Relaxed crystal structures

PdAuO2 (C2/m), relaxed in r2SCAN:
{"group": "C2/m", "cell": {"a": 5.846, "b": 3.059, "c": 6.274, "beta": 104.57}, "sites": [["Pd", "2a", 0, 0, 0], ["Au", "2d", 0, 0.5, 0.5], ["O", "4i", 0.3912, 0, 0.1674]]}

PdAuO2 (C2/m), no spin, relaxed in r2SCAN:
{"group": "C2/m", "cell": {"a": 5.949, "b": 3.053, "c": 6.234, "beta": 105.98}, "sites": [["Pd", "2a", 0, 0, 0], ["Au", "2d", 0, 0.5, 0.5], ["O", "4i", 0.3859, 0, 0.1631]]}
